Relaxed crystal structures

CsNaPtSb2 (Cmcm), relaxed in r2SCAN+rVV10:
{"group": "Cmcm", "cell": {"a": 7.333, "b": 13.408, "c": 6.356}, "sites": [["Cs", "4c", 0, 0.3967, 0.25], ["Na", "4c", 0, 0.8131, 0.25], ["Pt", "4a", 0, 0, 0], ["Sb", "8g", 0.1907, 0.1213, 0.25]]}

CsHgClF2 (P4/mmm), relaxed in r2SCAN+rVV10:
{"group": "P4/mmm", "cell": {"a": 4.696, "c": 5.084}, "sites": [["Cs", "1d", 0.5, 0.5, 0.5], ["Hg", "1a", 0, 0, 0], ["Cl", "1b", 0, 0, 0.5], ["F", "2f", 0, 0.5, 0]]}

CsHgBrCl2 (P4/mmm), relaxed in r2SCAN+rVV10:
{"group": "P4/mmm", "cell": {"a": 5.31, "c": 5.503}, "sites": [["Cs", "1d", 0.5, 0.5, 0.5], ["Hg", "1a", 0, 0, 0], ["Br", "1b", 0, 0, 0.5], ["Cl", "2f", 0, 0.5, 0]]}

CsCdBrCl2 (P4/mmm), relaxed in r2SCAN+rVV10:
{"group": "P4/mmm", "cell": {"a": 5.234, "c": 5.474}, "sites": [["Cs", "1d", 0.5, 0.5, 0.5], ["Cd", "1a", 0, 0, 0], ["Br", "1b", 0, 0, 0.5], ["Cl", "2f", 0, 0.5, 0]]}

CsCdClF2 (P4/mmm), relaxed in r2SCAN:
{"group": "P4/mmm", "cell": {"a": 4.612, "c": 5.124}, "sites": [["Cs", "1d", 0.5, 0.5, 0.5], ["Cd", "1a", 0, 0, 0], ["Cl", "1b", 0, 0, 0.5], ["F", "2f", 0, 0.5, 0]]}

CsHgBrCl2 (P4/mbm), relaxed in r2SCAN+rVV10:
{"group": "P4/mbm", "cell": {"a": 7.536, "c": 5.605}, "sites": [["Cs", "2b", 0, 0, 0.5], ["Hg", "2d", 0, 0.5, 0], ["Br", "2c", 0, 0.5, 0.5], ["Cl", "4g", 0.2324, 0.7324, 0]]}

CsHgBr2Cl (P4/mbm), relaxed in r2SCAN+rVV10:
{"group": "P4/mbm", "cell": {"a": 7.848, "c": 5.416}, "sites": [["Cs", "2b", 0, 0, 0.5], ["Hg", "2d", 0, 0.5, 0], ["Cl", "2c", 0, 0.5, 0.5], ["Br", "4g", 0.2339, 0.7339, 0]]}

CsHgI2Br (Pbam), no spin, relaxed in r2SCAN+rVV10:
{"group": "Pbam", "cell": {"a": 8.269, "b": 8.526, "c": 5.778}, "sites": [["Cs", "2b", 0, 0, 0.5], ["Hg", "2c", 0, 0.5, 0], ["Br", "2d", 0, 0.5, 0.5], ["I", "4g", 0.2446, 0.7187, 0]]}

CsHgI2Br (Pbam), relaxed in r2SCAN+rVV10:
{"group": "Pbam", "cell": {"a": 8.26, "b": 8.531, "c": 5.782}, "sites": [["Cs", "2b", 0, 0, 0.5], ["Hg", "2c", 0, 0.5, 0], ["Br", "2d", 0, 0.5, 0.5], ["I", "4g", 0.2453, 0.718, 0]]}

CsHgI2Br (P4/mbm), no spin, relaxed in r2SCAN+rVV10:
{"group": "P4/mbm", "cell": {"a": 8.41, "c": 5.755}, "sites": [["Cs", "2b", 0, 0, 0.5], ["Hg", "2d", 0, 0.5, 0], ["Br", "2c", 0, 0.5, 0.5], ["I", "4g", 0.2316, 0.7316, 0]]}

CsMgAlSb2 (P3m1), no spin, relaxed in r2SCAN+rVV10:
{"group": "P3m1", "cell": {"a": 4.584, "c": 9.24}, "sites": [["Cs", "1a", 0, 0, 0], ["Sb", "1b", "1/3", "2/3", 0.2932], ["Sb", "1c", "2/3", "1/3", 0.6949], ["Al", "1b", "1/3", "2/3", 0.5857], ["Mg", "1c", "2/3", "1/3", 0.3767]]}

CsZnAlSb2 (I-4m2), relaxed in r2SCAN:
{"group": "I-4m2", "cell": {"a": 4.36, "c": 16.551}, "sites": [["Cs", "2a", 0, 0, 0], ["Zn", "2c", 0, 0.5, 0.25], ["Al", "2d", 0, 0.5, 0.75], ["Sb", "4e", 0, 0, 0.3503]]}

CsZnAlP2 (I-4m2), relaxed in r2SCAN:
{"group": "I-4m2", "cell": {"a": 4.013, "c": 15.108}, "sites": [["Cs", "2a", 0, 0, 0], ["Zn", "2c", 0, 0.5, 0.25], ["Al", "2d", 0, 0.5, 0.75], ["P", "4e", 0, 0, 0.342]]}

CsBeAlP2 (I-4m2), relaxed in r2SCAN:
{"group": "I-4m2", "cell": {"a": 3.873, "c": 15.086}, "sites": [["Cs", "2a", 0, 0, 0], ["Be", "2c", 0, 0.5, 0.25], ["Al", "2d", 0, 0.5, 0.75], ["P", "4e", 0, 0, 0.3378]]}

CsNaPtC2 (P3m1), relaxed in r2SCAN:
{"group": "P3m1", "cell": {"a": 5.334, "c": 5.18}, "sites": [["Pt", "1a", 0, 0, 0], ["C", "1a", 0, 0, 0.3788], ["C", "1a", 0, 0, 0.6234], ["Cs", "1b", "1/3", "2/3", 0.3805], ["Na", "1c", "2/3", "1/3", 0.866]]}
